Relaxed crystal structures

Re4As6Se3 (R3m), relaxed in r2SCAN+rVV10:
{"group": "R3m", "cell": {"a": 7.065, "c": 17.313}, "sites": [["Re", "3a", 0, 0, 0], ["Re", "9b", 0.1335, 0.8665, 0.8665], ["As", "3a", 0, 0, 0.2557], ["As", "3a", 0, 0, 0.3985], ["As", "3a", 0, 0, 0.7609], ["As", "9b", 0.1423, 0.8577, 0.114], ["Se", "9b", 0.1497, 0.8503, 0.612]]}
